Relaxed surfaces of Tl2Se2O7 (P1)

Miller indices refer to the conventional cell with roughly a = 5.7 Å, b = 7.3 Å, c = 5.5 Å, alpha = 106.3°, beta = 91.1°, gamma = 111.0°. A slab's termination, or an adsorbate's site, needn't be the most stable one. Unless it was free, the lattice is the bulk crystal's, which may come from another functional.

A (1-10) slab (21 O, 6 Se and 6 Tl atoms), relaxed in r2SCAN with the first 11 atoms held:
33
Lattice="5.4302 0 0 2.0647 7.0211 0 0 0 29.0953" pbc="T T F"
Tl 1.296 0.309 12.464
O 4.127 4.383 12.944
O 6.632 6.173 13.446
O 5.138 2.183 14.244
Se 4.332 3.589 14.344
Se 5.972 6.246 14.928
O 2.482 0.009 14.976
O 3.021 3.556 15.298
O 5.527 4.541 15.333
O 6.965 6.586 16.154
Tl 1.267 1.851 16.631
Tl 1.367 2.072 7.288
O 4.127 6.527 7.705
O 4.58 1.302 8.228
O 5.09 4.284 8.975
Se 4.323 5.707 9.086
Se 3.879 1.331 9.689
O 2.415 2.068 9.654
O 3.031 5.704 10.068
O 5.546 6.646 10.078
O 4.789 1.733 10.956
Tl 1.263 4.005 11.391
Tl 3.378 5.153 17.731
O 4.193 2.297 18.252
O 1.287 3.978 18.803
O 5.379 0.169 19.491
Se 4.414 1.479 19.637
O 4.613 5.013 20.156
Se 5.999 4.153 20.25
O 3.086 1.236 20.519
O 5.449 2.508 20.725
O 1.514 4.561 21.488
Tl 3.383 6.629 21.739

A (010) slab (14 O, 4 Se and 4 Tl atoms), relaxed in r2SCAN with the first 10 atoms held:
22
Lattice="5.4302 0 0 -0.005 5.6877 0 0 0 25.6961" pbc="T T F"
O 4.327 3.807 10.328
O 0.003 1.315 10.454
Se 0.207 2.911 10.659
Tl 2.573 5.687 11.401
O 1.014 3.351 11.998
O 0.781 0.423 13.698
O 3.788 4.852 13.733
Tl 2.602 2.414 14.407
Se 5.213 5.104 14.477
O 0.443 3.761 15.105
O 2.785 3.489 7.209
O 0.387 2.18 7.283
Tl 4.715 5.326 7.82
Se 1.827 2.443 7.969
O 2.539 1.108 8.573
O 1.404 3.459 9.448
O 4.778 0.453 15.917
O 2.203 0.677 16.76
O 3.503 4.011 17.136
Se 3.586 5.637 17.186
Tl 0.572 2.714 17.732
O 4.32 0.582 18.484
